Relaxed point defects in Pb8Zr5Ti3O24 (Pm)

Each is one defect in a periodic cell, named by the atoms that it adds and removes. Nearby atoms may have rearranged, and its site needn't be the most stable one. Unless it was free, the lattice is the bulk crystal's, which may come from another functional.

Li in place of one Pb atom (LiO48Pb15Ti6Zr10, charge -1), loosely relaxed in r2SCAN:
80
Lattice="8.1863 -8.0968 -0.0082 -8.1863 -8.0968 0.0082 -8.0481 0 -8.4191" pbc="T T T"
Pb -3.909 -10.193 -8.254
Pb -8.106 -6.076 -8.342
Pb -12.095 -10.209 -8.233
Pb -12.114 -5.99 -8.234
Pb -3.897 -5.988 -8.239
O -3.789 -12.147 -6.758
O -9.892 -10.134 -6.807
O -1.719 -10.127 -6.823
O -11.964 -8.101 -6.804
O -3.761 -8.095 -6.839
O -3.772 -4.053 -6.767
O -9.883 -6.067 -6.713
O -1.699 -6.069 -6.713
O -5.668 -14.093 -6.592
O -5.667 -10.194 -6.63
O 0.325 -8.156 -6.573
O -7.853 -8.078 -6.565
O -5.675 -5.998 -6.641
O -5.665 -2.101 -6.621
O -7.757 -12.11 -6.537
Zr -5.853 -8.102 -6.45
O -7.752 -4.056 -6.543
Ti -5.917 -12.141 -6.358
Zr -14.065 -8.092 -6.405
Zr -9.949 -8.113 -6.377
Zr -1.742 -8.097 -6.358
Zr -9.931 -4.035 -6.368
Ti -5.893 -4.044 -6.377
Zr -9.897 -12.149 -6.338
O -5.679 -4.068 -4.563
O -5.676 -12.116 -4.549
O -1.747 -12.086 -4.391
O -1.852 -8.287 -4.389
O -9.964 -8.167 -4.386
O -5.647 -8.091 -4.444
O 2.533 -8.121 -4.428
O -1.798 -3.88 -4.384
Pb -4.268 -14.129 -4.134
Pb -4.155 -10.107 -4.106
Pb -4.181 -6.062 -4.089
Pb -4.168 -2.028 -4.091
Pb 0.278 -10.07 -3.957
Pb -7.913 -10.171 -3.947
Pb -7.872 -6.079 -3.943
Li 0.395 -6.073 -3.065
O 0.415 -12.164 -2.515
O -7.764 -8.089 -2.529
O 0.415 -8.088 -2.524
O -5.862 -6.064 -2.466
O 0.418 -4.054 -2.491
O -1.515 -14.171 -2.371
O -3.917 -12.138 -2.352
O 2.319 -10.154 -2.444
O -5.854 -10.119 -2.431
O -1.49 -6.073 -2.405
O 2.317 -6.064 -2.43
Zr -1.88 -12.145 -2.261
O -1.481 -10.126 -2.268
O -3.905 -8.071 -2.316
Zr -1.858 -8.062 -2.27
O 4.273 -8.134 -2.325
O -3.908 -4.078 -2.343
Zr -1.846 -4.084 -2.273
O -1.484 -2.027 -2.27
Zr -10.082 -8.101 -2.248
Ti -5.938 -12.148 -2.076
Ti -5.908 -8.107 -2.107
Ti 2.254 -8.072 -2.133
Ti -5.922 -4.038 -2.076
O 2.271 -12.165 -0.306
O -5.968 -8.078 -0.31
O 2.216 -8.103 -0.33
O 6.618 -8.051 -0.255
O 2.279 -4.04 -0.307
O -1.606 -12.195 -0.233
O -1.568 -8.069 -0.246
O -1.61 -4.085 -0.23
Pb -0.082 -14.179 0
Pb -0.078 -10.105 -0.031
Pb -0.074 -2.012 -0.022

Li in place of one Pb atom (LiO48Pb15Ti6Zr10, charge +1), loosely relaxed in r2SCAN:
80
Lattice="8.1863 -8.0968 -0.0082 -8.1863 -8.0968 0.0082 -8.0481 0 -8.4191" pbc="T T T"
Pb -8.101 -10.117 -8.373
Pb -8.098 -1.962 -8.356
Pb -3.867 -10.171 -8.248
Pb -12.114 -5.921 -8.224
Pb -3.861 -5.916 -8.176
Pb -12.04 -10.175 -8.113
O -9.959 -10.127 -6.784
O -1.77 -10.134 -6.776
O -11.949 -8.014 -6.779
O -3.759 -8.022 -6.798
O -3.787 -12.219 -6.697
O -1.629 -6.059 -6.675
O -5.761 -5.959 -6.653
O -5.767 -14.062 -6.603
O -7.756 -12.015 -6.605
O -5.567 -10.159 -6.594
O -9.724 -6.066 -6.642
O -3.76 -4.086 -6.643
O -7.856 -8.326 -6.511
O 0.348 -8.217 -6.492
Zr -14.038 -8.014 -6.487
Zr -5.873 -8.04 -6.515
O -7.759 -3.903 -6.461
Zr -9.946 -8.065 -6.371
Zr -1.74 -8.098 -6.366
O -5.574 -2.032 -6.431
Zr -9.874 -12.134 -6.321
Ti -5.888 -12.103 -6.339
Zr -9.933 -4.06 -6.341
Ti -5.926 -4.008 -6.333
O -5.718 -12.037 -4.554
O -5.646 -8.066 -4.47
O -5.702 -4.115 -4.507
O -1.781 -12.113 -4.353
O -9.858 -8.298 -4.361
O -1.814 -8.197 -4.37
Pb -4.228 -9.976 -4.258
O 2.532 -8.041 -4.325
O -1.624 -3.939 -4.338
Pb -7.987 -9.903 -4.083
Pb -4.17 -6.099 -4.108
Pb -4.103 -2.187 -4.121
Li -4.433 -13.41 -4.043
Pb 0.138 -10.194 -3.966
Pb 0.275 -6.107 -3.982
Pb -7.955 -6.041 -3.936
O 2.647 -6.837 -3.47
O 2.227 -10.227 -2.493
O 0.411 -8.085 -2.503
O -7.742 -8.017 -2.513
O -1.604 -14.216 -2.367
O -4.088 -12.399 -2.35
O 0.352 -12.235 -2.446
O -5.877 -10.029 -2.37
O -5.817 -6.052 -2.41
O -1.589 -6.084 -2.383
O -3.876 -3.982 -2.362
O -1.613 -10.178 -2.278
O -3.936 -8.065 -2.303
O 0.64 -4.456 -2.341
Zr -2.023 -12.211 -2.246
O 4.292 -8.506 -2.197
Zr -10.122 -8.146 -2.216
Zr -1.907 -8.125 -2.21
Zr -1.858 -4.051 -2.227
O -1.322 -2.063 -2.226
Ti 2.292 -8.35 -2.135
Ti -5.915 -8.013 -2.053
Ti -5.963 -4.086 -2.081
Ti -5.891 -11.833 -1.964
O 2.31 -12.15 -0.319
O 2.214 -8.114 -0.338
O -1.737 -12.24 -0.222
O -5.995 -8.053 -0.238
O 6.638 -8.065 -0.229
O -1.572 -8.044 -0.209
O -1.598 -4.133 -0.199
O 2.322 -3.872 -0.178
Pb -0.05 -6.017 -0.079
Pb -0.091 -14.118 -0.043

Li in place of one Pb atom (LiO48Pb15Ti6Zr10, charge +3), loosely relaxed in r2SCAN:
80
Lattice="8.1863 -8.0968 -0.0082 -8.1863 -8.0968 0.0082 -8.0481 0 -8.4191" pbc="T T T"
Pb -8.13 -6.023 -8.411
Pb -8.424 -14.162 -8.322
Pb -3.853 -10.251 -8.283
Pb -12.154 -10.228 -8.301
O -6.303 -13.343 -8.226
Pb -3.928 -5.998 -8.242
Li -11.889 -5.919 -7.494
O -5.685 -13.917 -7.046
O -5.839 -10.244 -6.87
O -3.727 -8.173 -6.752
O -12.005 -7.916 -6.796
O -9.948 -6.009 -6.81
O -3.839 -3.949 -6.759
O -3.796 -12.036 -6.734
O -9.903 -10.104 -6.743
O -1.475 -10.092 -6.702
O 0.354 -7.529 -6.696
O -1.88 -6.011 -6.724
Zr -14.042 -8.11 -6.6
O -7.696 -4.103 -6.592
O -5.786 -2.048 -6.624
Zr -9.989 -8.057 -6.451
Zr -5.886 -8.142 -6.518
O -5.608 -5.995 -6.522
Zr -1.724 -8.119 -6.362
O -7.866 -7.932 -6.432
Ti -5.869 -4.079 -6.38
Zr -9.947 -4.026 -6.364
O -7.832 -12.172 -6.295
Ti -5.988 -12.047 -6.3
Zr -10.001 -12.085 -6.242
O 2.496 -7.92 -4.591
O -5.706 -12.073 -4.523
O -5.591 -8.246 -4.513
O -5.707 -3.978 -4.463
O -1.616 -12.249 -4.352
O -1.76 -8.012 -4.37
O -9.973 -7.857 -4.388
Pb -4.002 -6.496 -4.268
O -1.881 -4.024 -4.279
Pb -7.966 -6.352 -4.222
Pb -4.12 -14.219 -4.055
Pb -4.168 -1.721 -4.12
Pb -4.096 -10.171 -4.045
Pb 0.242 -6.05 -3.955
Pb -7.891 -10.259 -3.945
Pb 0.384 -10.065 -3.875
O -7.762 -8.2 -2.622
O -5.855 -6.162 -2.637
Ti -5.847 -4.323 -2.622
O 2.389 -9.875 -2.527
O 0.393 -8.017 -2.483
O 2.332 -5.994 -2.455
O -5.792 -10.171 -2.431
O -3.891 -8.143 -2.391
O 4.332 -7.922 -2.405
O 0.408 -3.992 -2.424
O -3.818 -12.176 -2.291
Zr -1.788 -12.162 -2.306
O 0.591 -11.984 -2.299
O -1.492 -10.135 -2.261
Zr -9.994 -8.1 -2.271
O -1.598 -6.041 -2.263
O -1.658 -2.011 -2.311
Zr -1.866 -8.075 -2.173
Zr -2.061 -4.06 -2.184
O -1.213 -14.154 -2.13
Ti -5.916 -12.171 -2.059
Ti -5.913 -8.172 -2.148
Ti 2.256 -8.02 -2.092
O -4.086 -3.973 -1.998
O -6.014 -8.193 -0.376
O 2.254 -7.989 -0.288
O 2.284 -4.029 -0.265
O -1.444 -12.251 -0.168
O -1.532 -8.122 -0.193
O 6.649 -7.925 -0.23
O -1.592 -3.954 -0.194
Pb -0.064 -10.17 -0.028
Pb 0.064 -2.262 -0.048

Li in place of one Pb atom (LiO48Pb15Ti6Zr10, charge +2, atomic moments summing to 0.9 μB), loosely relaxed in r2SCAN:
80
Lattice="8.1863 -8.0968 -0.0082 -8.1863 -8.0968 0.0082 -8.0481 0 -8.4191" pbc="T T T"
Pb -3.658 -9.927 -8.342
Pb -3.922 -5.989 -8.25
Pb -12.1 -10.154 -8.191
O -4.583 -12.383 -8.031
Li -12.057 -6.253 -7.543
O -3.781 -7.992 -6.868
O -11.987 -8.138 -6.804
O -1.666 -6.106 -6.765
O -5.591 -10.232 -6.668
O -10.286 -5.928 -6.744
O -3.785 -4.038 -6.671
O -9.845 -10.086 -6.633
O -5.638 -5.969 -6.556
O -5.652 -2.12 -6.588
O -5.623 -14.082 -6.485
O -7.777 -12.154 -6.476
O -2.218 -10.232 -6.465
O 0.308 -8.381 -6.52
Zr -5.869 -8.156 -6.473
O -7.862 -7.793 -6.48
O -7.683 -4.019 -6.508
Ti -5.981 -12.159 -6.358
Zr -14.045 -8.058 -6.391
Zr -1.725 -8.142 -6.354
Zr -9.974 -8.009 -6.407
Zr -9.652 -4.05 -6.407
Zr -9.948 -12.144 -6.311
Ti -5.783 -4.057 -6.294
O -5.59 -12.082 -4.581
O -5.601 -8.116 -4.464
O -1.664 -12.238 -4.371
O 2.519 -8.071 -4.401
O -1.892 -7.981 -4.357
O -9.941 -7.862 -4.38
O -5.719 -4.01 -4.429
O -1.697 -4.138 -4.347
Pb -4.032 -6.339 -4.186
Pb -4.193 -14.17 -4.107
Pb -4.133 -10.165 -4.124
Pb -7.977 -6.3 -4.069
Pb -7.91 -10.195 -3.963
Pb -4.098 -1.968 -4.022
Pb 0.378 -10.08 -3.897
Pb 0.23 -5.984 -3.935
O -7.767 -8.146 -2.516
O 0.382 -8.04 -2.507
O -5.852 -6.087 -2.464
Ti -5.861 -4.242 -2.458
O 0.424 -3.973 -2.481
O -1.612 -2.01 -2.528
O 0.49 -12.073 -2.357
O -5.825 -10.118 -2.394
O 2.335 -10.015 -2.44
O 2.304 -6.004 -2.441
O -3.888 -12.137 -2.331
Zr -1.865 -12.142 -2.294
O -1.509 -10.102 -2.281
O -3.914 -8.046 -2.277
O 4.29 -8.042 -2.278
O -3.931 -3.94 -2.35
O -1.433 -14.168 -2.15
Zr -10.054 -8.097 -2.227
Zr -1.892 -8.067 -2.194
O -1.496 -6.038 -2.232
Ti -5.887 -8.163 -2.068
Ti 2.248 -8.091 -2.138
Zr -1.912 -4.029 -2.148
Ti -5.889 -12.146 -2.033
O 2.307 -12.27 -0.297
O -6.031 -8.19 -0.28
O 2.147 -7.952 -0.306
O 2.289 -4.048 -0.267
O -1.561 -12.109 -0.198
O 6.552 -8.337 -0.209
O -1.5 -8.084 -0.184
O -1.622 -3.783 -0.162
Pb -0.13 -14.081 -0.059
Pb 0.118 -6.245 -0.063
Pb -0.124 -10.178 -0.05
Pb 0.214 -1.949 -0.043

V in place of one Zr atom (O48Pb16Ti6VZr9, charge +1), loosely relaxed in r2SCAN:
80
Lattice="8.1863 -8.0968 -0.0082 -8.1863 -8.0968 0.0082 -8.0481 0 -8.4191" pbc="T T T"
Pb -8.127 -10.103 -8.398
Pb -8.125 -6.098 -8.394
Pb -8.012 -14.126 -8.342
Pb -3.924 -10.183 -8.273
Pb -3.923 -6.014 -8.274
Pb -8.017 -2.062 -8.348
Pb -12.095 -10.173 -8.193
Pb -12.093 -6.027 -8.193
O -1.676 -10.096 -6.806
O -3.743 -8.099 -6.826
O -1.676 -6.101 -6.803
O -3.784 -12.14 -6.724
O -5.703 -10.203 -6.653
O -9.847 -10.138 -6.692
O -11.954 -8.101 -6.682
O 0.324 -8.1 -6.701
O -9.855 -6.06 -6.694
O -5.698 -5.995 -6.651
O -3.781 -4.057 -6.723
O -5.671 -14.109 -6.588
O -7.746 -12.229 -6.578
O -7.853 -8.092 -6.585
O -7.748 -3.977 -6.576
O -5.673 -2.091 -6.589
Zr -5.85 -8.1 -6.467
Zr -9.93 -12.168 -6.367
Ti -5.891 -12.132 -6.367
Ti -5.894 -4.065 -6.368
Zr -9.93 -4.029 -6.368
Zr -14.05 -8.1 -6.34
Zr -9.935 -8.099 -6.304
Zr -1.744 -8.098 -6.317
O -5.702 -12.146 -4.545
O -5.681 -8.099 -4.46
O -5.702 -4.052 -4.545
O -1.681 -12.09 -4.377
O -1.759 -8.101 -4.368
O -1.681 -4.106 -4.376
O -9.804 -8.1 -4.291
O 2.492 -8.098 -4.34
Pb -4.19 -14.086 -4.089
Pb -4.181 -10.104 -4.082
Pb -4.184 -6.092 -4.08
Pb -4.191 -2.115 -4.09
Pb 0.242 -10.29 -3.96
Pb 0.242 -5.907 -3.956
Pb -7.952 -9.958 -3.927
Pb -7.952 -6.243 -3.928
O 0.394 -12.198 -2.462
O 0.394 -4 -2.461
O -1.635 -14.33 -2.391
O -3.91 -12.187 -2.369
O -5.812 -10.132 -2.396
O 2.33 -10.132 -2.444
O -7.727 -8.101 -2.449
O -3.907 -8.1 -2.351
O 0.362 -8.098 -2.417
O -5.813 -6.068 -2.395
O 2.33 -6.065 -2.445
O -3.91 -4.009 -2.369
O -1.633 -1.87 -2.391
O -1.552 -10.16 -2.307
O 4.509 -8.099 -2.335
O -1.556 -6.038 -2.31
Zr -1.869 -12.213 -2.231
V -10.163 -8.099 -2.212
Zr -1.883 -8.099 -2.213
Ti 2.152 -8.099 -2.176
Zr -1.868 -3.987 -2.228
Ti -5.923 -12.106 -2.055
Ti -5.923 -4.095 -2.057
Ti -5.882 -8.1 -2.042
O 6.514 -8.101 -0.529
O 2.29 -8.098 -0.36
O 2.289 -12.189 -0.293
O -5.868 -8.101 -0.25
O 2.291 -4.013 -0.292
O -1.619 -12.175 -0.224
O -1.634 -8.099 -0.2
O -1.623 -4.023 -0.223

V in place of one Zr atom (O48Pb16Ti6VZr9, charge -1, atomic moments summing to 1.8 μB), loosely relaxed in r2SCAN:
80
Lattice="8.1863 -8.0968 -0.0082 -8.1863 -8.0968 0.0082 -8.0481 0 -8.4191" pbc="T T T"
Pb -8.105 -6.037 -8.394
Pb -8.103 -2.062 -8.391
Pb -8.048 -14.145 -8.345
Pb -3.965 -10.169 -8.266
Pb -8.048 -10.146 -8.347
Pb -12.155 -6.026 -8.258
Pb -12.055 -10.246 -8.242
Pb -3.869 -5.95 -8.248
O -9.915 -10.136 -6.762
O -11.954 -8.069 -6.777
O -3.768 -8.12 -6.785
O -1.724 -6.058 -6.768
O -5.715 -14.086 -6.672
O -3.795 -12.146 -6.729
O -5.709 -10.204 -6.67
O -1.646 -10.13 -6.72
O -9.825 -6.064 -6.708
O -3.797 -4.049 -6.736
O -7.76 -12.142 -6.578
O -7.846 -8.195 -6.598
O 0.341 -8.007 -6.607
O -5.692 -5.997 -6.63
O -5.686 -2.099 -6.628
O -7.758 -4.043 -6.533
Zr -9.912 -12.146 -6.364
Ti -5.864 -12.145 -6.352
Zr -14.038 -8.106 -6.385
Zr -9.929 -8.097 -6.372
Zr -5.853 -8.087 -6.393
Zr -1.742 -8.096 -6.381
Zr -9.934 -4.05 -6.329
Ti -5.904 -4.048 -6.338
O -5.692 -12.145 -4.553
O -5.734 -4.047 -4.528
O -1.836 -12.143 -4.353
O 2.458 -8.174 -4.416
O -9.92 -8.121 -4.38
O -1.733 -8.075 -4.389
O -5.729 -8.017 -4.407
O -1.695 -4.048 -4.389
Pb -4.199 -6.116 -4.071
Pb -4.197 -1.98 -4.07
Pb -3.959 -14.003 -3.924
Pb -3.959 -10.293 -3.924
Pb 0.229 -10.155 -3.923
Pb -7.864 -10.101 -3.94
Pb 0.322 -6.095 -3.947
Pb -7.955 -6.04 -3.917
O 0.387 -8.158 -2.486
O -7.8 -8.035 -2.478
O 0.438 -4.048 -2.508
O -1.73 -14.117 -2.414
O -3.934 -12.146 -2.372
O 0.363 -12.145 -2.439
O -1.732 -10.174 -2.413
O 2.315 -10.16 -2.443
O -5.863 -10.105 -2.401
O 2.323 -6.088 -2.409
O -5.872 -6.031 -2.434
O -3.901 -4.048 -2.35
O 4.274 -8.175 -2.348
O -3.912 -8.015 -2.34
O -1.487 -6.072 -2.329
Zr -1.881 -4.049 -2.257
O -1.488 -2.027 -2.329
V -1.771 -12.145 -2.191
Zr -10.054 -8.077 -2.212
Zr -1.867 -8.118 -2.221
Ti -5.903 -12.146 -2.056
Ti -5.909 -8.106 -2.119
Ti 2.277 -8.091 -2.125
Ti -5.94 -4.048 -2.088
O -1.685 -12.145 -0.275
O 2.293 -12.144 -0.319
O 2.257 -8.146 -0.332
O -5.929 -8.048 -0.325
O 2.274 -4.048 -0.292
O -1.611 -8.093 -0.232
O 6.575 -8.098 -0.24
O -1.573 -4.049 -0.224

V in place of one Zr atom (O48Pb16Ti6VZr9, charge -3, atomic moments summing to 3.6 μB), loosely relaxed in r2SCAN:
80
Lattice="8.1863 -8.0968 -0.0082 -8.1863 -8.0968 0.0082 -8.0481 0 -8.4191" pbc="T T T"
Pb -8.082 -6.157 -8.369
Pb -8.087 -1.942 -8.372
Pb -3.947 -5.942 -8.255
Pb -12.124 -10.256 -8.245
Pb -3.941 -10.182 -8.239
Pb -12.13 -6.013 -8.229
O -3.779 -12.148 -6.783
O -1.762 -10.125 -6.77
O -11.947 -8.142 -6.801
O -3.761 -8.037 -6.806
O -9.846 -10.13 -6.746
O -9.933 -6.068 -6.746
O -1.64 -6.065 -6.739
O -3.776 -4.055 -6.708
O -5.662 -14.167 -6.577
Ti -5.905 -12.145 -6.552
O -5.648 -10.122 -6.57
O -5.656 -5.951 -6.605
O -5.638 -2.142 -6.596
O -7.773 -12.134 -6.53
O 0.338 -8.285 -6.534
O -7.849 -7.929 -6.526
O -7.748 -4.035 -6.493
Zr -14.042 -8.104 -6.398
Zr -9.928 -8.112 -6.377
Zr -5.856 -8.087 -6.4
Zr -1.742 -8.083 -6.386
Zr -9.905 -4.048 -6.381
Zr -9.914 -12.146 -6.338
Ti -5.898 -4.047 -6.27
O -5.601 -12.148 -4.557
O -1.842 -12.131 -4.415
O 2.501 -8.185 -4.41
O -9.96 -8.114 -4.383
O -1.768 -8.097 -4.392
O -5.692 -7.999 -4.399
O -5.745 -4.046 -4.447
O -1.701 -4.043 -4.37
Pb -4.085 -13.935 -4.09
Pb -4.074 -10.376 -4.095
Pb -4.194 -6.154 -4.02
Pb 0.327 -6.016 -3.953
Pb -4.192 -1.938 -4.028
Pb -7.865 -10.176 -3.945
Pb 0.222 -10.11 -3.915
Pb -7.941 -6.091 -3.906
O 0.432 -4.047 -2.555
O -5.851 -10.121 -2.455
O -7.798 -8.096 -2.511
O 0.388 -8.099 -2.517
O 2.332 -6.071 -2.462
O -3.897 -12.148 -2.401
O 0.347 -12.14 -2.394
O 2.302 -10.089 -2.378
O -5.894 -6.102 -2.37
O -1.502 -6.06 -2.364
O -1.597 -14.178 -2.308
V -1.786 -12.147 -2.32
O -1.609 -10.115 -2.297
O 4.274 -8.178 -2.299
O -3.912 -8.001 -2.29
O -3.907 -4.056 -2.278
O -1.503 -2.038 -2.349
Zr -10.069 -8.088 -2.233
Zr -1.88 -8.108 -2.242
Zr -1.878 -4.048 -2.215
Ti -5.847 -12.145 -2.099
Ti -5.911 -8.12 -2.113
Ti 2.272 -8.082 -2.117
Ti -5.948 -4.046 -2.092
O -5.963 -8.189 -0.3
O 2.223 -8.009 -0.305
O 2.351 -4.045 -0.317
O -1.592 -12.151 -0.2
O 2.235 -12.14 -0.2
O -1.565 -8.056 -0.232
O 6.623 -8.122 -0.239
O -1.588 -4.057 -0.22
Pb -0.145 -14.005 -0.131
Pb -0.147 -10.292 -0.13

V in place of one Zr atom (O48Pb16Ti6VZr9, charge -2, atomic moments summing to 2.7 μB), loosely relaxed in r2SCAN:
80
Lattice="8.1863 -8.0968 -0.0082 -8.1863 -8.0968 0.0082 -8.0481 0 -8.4191" pbc="T T T"
Pb -8.1 -6.134 -8.372
Pb -8.096 -1.963 -8.365
Pb -12.094 -10.237 -8.223
Pb -3.922 -10.186 -8.244
Pb -12.111 -6.008 -8.238
Pb -3.914 -5.958 -8.234
O -3.802 -12.151 -6.783
O -1.757 -10.128 -6.761
O -11.954 -8.11 -6.795
O -3.765 -8.069 -6.802
O -9.855 -10.127 -6.744
O -9.924 -6.067 -6.74
O -1.649 -6.067 -6.743
O -3.762 -4.055 -6.72
O -5.693 -14.105 -6.64
O -5.677 -10.184 -6.633
O -5.659 -5.979 -6.613
O -5.644 -2.117 -6.605
O -7.733 -12.135 -6.516
O 0.338 -8.253 -6.544
O -7.849 -7.965 -6.539
O -7.758 -4.038 -6.502
Ti -5.874 -12.144 -6.39
Zr -14.047 -8.082 -6.394
Zr -9.926 -8.107 -6.371
Zr -5.861 -8.111 -6.402
Zr -1.737 -8.087 -6.38
Zr -9.923 -4.049 -6.375
Zr -9.902 -12.146 -6.342
Ti -5.903 -4.048 -6.324
O -5.638 -12.148 -4.569
O -5.727 -4.05 -4.507
O -1.863 -12.138 -4.409
O 2.49 -8.165 -4.419
O -9.954 -8.108 -4.379
O -1.767 -8.098 -4.388
O -5.698 -8.022 -4.41
O -1.692 -4.044 -4.37
Pb -4.21 -6.12 -4.073
Pb -4.209 -1.977 -4.077
Pb -3.984 -13.981 -3.965
Pb -3.983 -10.313 -3.969
Pb -7.869 -10.157 -3.929
Pb 0.222 -10.102 -3.93
Pb -7.96 -6.091 -3.918
Pb 0.32 -6.038 -3.933
O -7.798 -8.077 -2.502
O 0.388 -8.116 -2.509
O 0.442 -4.049 -2.534
O -3.913 -12.144 -2.381
O 0.351 -12.145 -2.429
O -5.852 -10.12 -2.42
O 2.296 -10.143 -2.44
O 2.335 -6.073 -2.426
O -5.891 -6.05 -2.429
O -1.658 -14.176 -2.328
V -1.772 -12.145 -2.312
O -1.658 -10.114 -2.321
O 4.271 -8.168 -2.323
O -3.917 -8.025 -2.315
O -1.491 -6.058 -2.349
O -3.916 -4.048 -2.318
O -1.49 -2.04 -2.341
Zr -10.064 -8.096 -2.224
Zr -1.877 -8.097 -2.233
Zr -1.893 -4.05 -2.223
Ti -5.909 -8.118 -2.111
Ti 2.277 -8.079 -2.118
Ti -5.954 -4.048 -2.083
Ti -5.874 -12.144 -2.049
O 2.241 -12.142 -0.298
O -5.946 -8.134 -0.312
O 2.241 -8.064 -0.319
O 2.317 -4.045 -0.278
O -1.567 -12.148 -0.194
O -1.586 -8.064 -0.226
O 6.604 -8.121 -0.233
O -1.6 -4.054 -0.222
Pb -0.133 -14.019 -0.113
Pb -0.134 -10.273 -0.107

V in place of one Zr atom (O48Pb16Ti6VZr9, atomic moments summing to 0.9 μB), loosely relaxed in r2SCAN:
80
Lattice="8.1863 -8.0968 -0.0082 -8.1863 -8.0968 0.0082 -8.0481 0 -8.4191" pbc="T T T"
Pb -8.113 -10.103 -8.39
Pb -8.111 -6.103 -8.383
Pb -7.883 -14.027 -8.261
Pb -3.913 -10.149 -8.265
Pb -3.91 -6.049 -8.264
Pb -7.886 -2.174 -8.262
Pb -12.14 -10.219 -8.243
Pb -12.132 -5.98 -8.238
O -1.684 -10.11 -6.784
O -11.968 -8.106 -6.753
O -3.752 -8.104 -6.798
O -1.697 -6.087 -6.797
O -5.739 -14.101 -6.673
O -3.812 -12.146 -6.717
O -9.843 -10.138 -6.694
O 0.331 -8.09 -6.692
O -9.866 -6.059 -6.71
O -3.81 -4.04 -6.718
O -5.751 -2.098 -6.678
O -7.748 -12.219 -6.593
O -5.702 -10.197 -6.646
O -7.851 -8.079 -6.588
O -5.686 -6 -6.64
O -7.748 -3.995 -6.597
Zr -9.938 -12.164 -6.36
Zr -14.033 -8.099 -6.362
Zr -5.86 -8.1 -6.405
Zr -9.938 -4.034 -6.36
Ti -5.863 -12.123 -6.313
Zr -9.939 -8.099 -6.35
Zr -1.726 -8.098 -6.342
Ti -5.863 -4.076 -6.315
O -5.754 -12.077 -4.524
O -5.753 -4.116 -4.525
O -1.697 -12.095 -4.385
O -9.969 -8.091 -4.358
O -5.753 -8.102 -4.41
O -1.706 -8.092 -4.38
O 2.501 -8.101 -4.395
O -1.696 -4.12 -4.385
Pb -4.187 -6.029 -4.053
Pb -4.188 -10.165 -4.047
Pb -3.917 -14.34 -3.925
Pb 0.302 -10.185 -3.941
Pb -7.972 -10.034 -3.932
Pb -7.981 -6.171 -3.935
Pb 0.291 -6.012 -3.944
Pb -3.923 -1.862 -3.923
O 0.386 -12.188 -2.475
O 0.433 -8.101 -2.459
O 0.386 -4.007 -2.475
O -1.744 -14.244 -2.425
O -3.909 -12.063 -2.368
O -5.887 -10.103 -2.43
O 2.357 -10.147 -2.411
O -7.902 -8.101 -2.448
O 4.39 -8.1 -2.412
O -5.888 -6.097 -2.434
O 2.356 -6.053 -2.412
O -3.91 -4.136 -2.369
O -1.744 -1.954 -2.436
O -1.509 -10.126 -2.333
O -3.923 -8.1 -2.332
O -1.507 -6.072 -2.321
Zr -1.855 -12.178 -2.224
Zr -1.898 -8.099 -2.233
Zr -1.857 -4.021 -2.222
Ti -5.913 -12.161 -2.107
V -9.979 -8.1 -2.115
Ti -5.936 -8.098 -2.106
Ti 2.26 -8.097 -2.132
Ti -5.914 -4.042 -2.106
O 6.435 -8.105 -0.44
O 2.285 -12.193 -0.343
O -5.925 -8.097 -0.321
O 2.304 -8.096 -0.327
O 2.286 -4.011 -0.343
O -1.631 -12.116 -0.221
O -1.602 -8.106 -0.227
O -1.636 -4.065 -0.221

Co in place of one Ti atom (CoO48Pb16Ti5Zr10, charge -1, atomic moments summing to 3.9 μB), loosely relaxed in r2SCAN:
80
Lattice="8.1863 -8.0968 -0.0082 -8.1863 -8.0968 0.0082 -8.0481 0 -8.4191" pbc="T T T"
Pb -8.091 -14.233 -8.396
Pb -8.102 -10.091 -8.408
Pb -8.097 -6.12 -8.395
Pb -8.107 -2.004 -8.407
Pb -3.913 -10.17 -8.268
Pb -12.091 -6.021 -8.254
Pb -12.121 -10.225 -8.207
Pb -3.919 -5.976 -8.207
O -3.782 -12.12 -6.811
O -11.953 -8.137 -6.809
O -3.766 -8.115 -6.821
O -9.922 -6.068 -6.794
O -1.718 -6.071 -6.79
O -5.723 -10.189 -6.692
O -9.826 -10.123 -6.703
O -1.662 -10.127 -6.724
O -3.763 -4.023 -6.71
O -5.652 -14.106 -6.644
O -7.747 -12.188 -6.56
O 0.336 -8.062 -6.585
O -7.849 -8.013 -6.563
O -5.633 -5.998 -6.567
O -5.705 -2.103 -6.613
Ti -5.893 -12.148 -6.462
O -7.761 -4.093 -6.481
Zr -14.038 -8.092 -6.395
Zr -9.939 -8.094 -6.353
Zr -5.852 -8.109 -6.407
Zr -1.753 -8.098 -6.357
Zr -9.93 -4.053 -6.366
Zr -9.903 -12.149 -6.347
Ti -5.915 -4.051 -6.339
O -5.638 -12.126 -4.648
O -5.693 -4.033 -4.52
O -1.845 -12.2 -4.386
O 2.495 -8.168 -4.42
O -5.682 -8.07 -4.414
O -1.788 -8.059 -4.377
O -9.97 -8.039 -4.371
O -1.695 -4.097 -4.37
Pb -4.19 -14.007 -4.054
Pb -4.19 -6.089 -4.088
Pb -4.189 -2.008 -4.059
Pb -4.184 -10.257 -4.024
Pb -7.819 -10.216 -3.892
Pb 0.329 -10.083 -3.938
Pb -7.902 -6.118 -3.937
Pb 0.334 -5.976 -3.914
O 0.383 -12.134 -2.512
O -7.783 -8.078 -2.5
O 0.403 -8.143 -2.502
O -5.882 -6.037 -2.455
O 0.42 -4.043 -2.537
O -3.914 -12.153 -2.37
O 2.315 -10.168 -2.442
O -5.858 -10.073 -2.409
O -1.569 -10.122 -2.376
O 2.317 -6.124 -2.435
O -1.505 -2.029 -2.356
O -1.539 -14.174 -2.299
O 4.271 -8.175 -2.298
O -3.914 -8.019 -2.287
O -1.479 -6.07 -2.286
O -3.904 -4.058 -2.322
Zr -1.856 -12.148 -2.223
Zr -10.08 -8.107 -2.241
Zr -1.891 -8.09 -2.248
Zr -1.865 -4.05 -2.229
Ti -5.915 -8.125 -2.102
Ti 2.27 -8.053 -2.112
Ti -5.935 -4.058 -2.084
Co 2.26 -4.055 -1.92
O 2.256 -12.165 -0.309
O -5.971 -8.085 -0.299
O 2.214 -8.068 -0.307
O -1.636 -12.105 -0.211
O -1.559 -8.126 -0.235
O 6.623 -8.13 -0.245
O 2.309 -4.067 -0.172
O -1.576 -4.014 -0.218
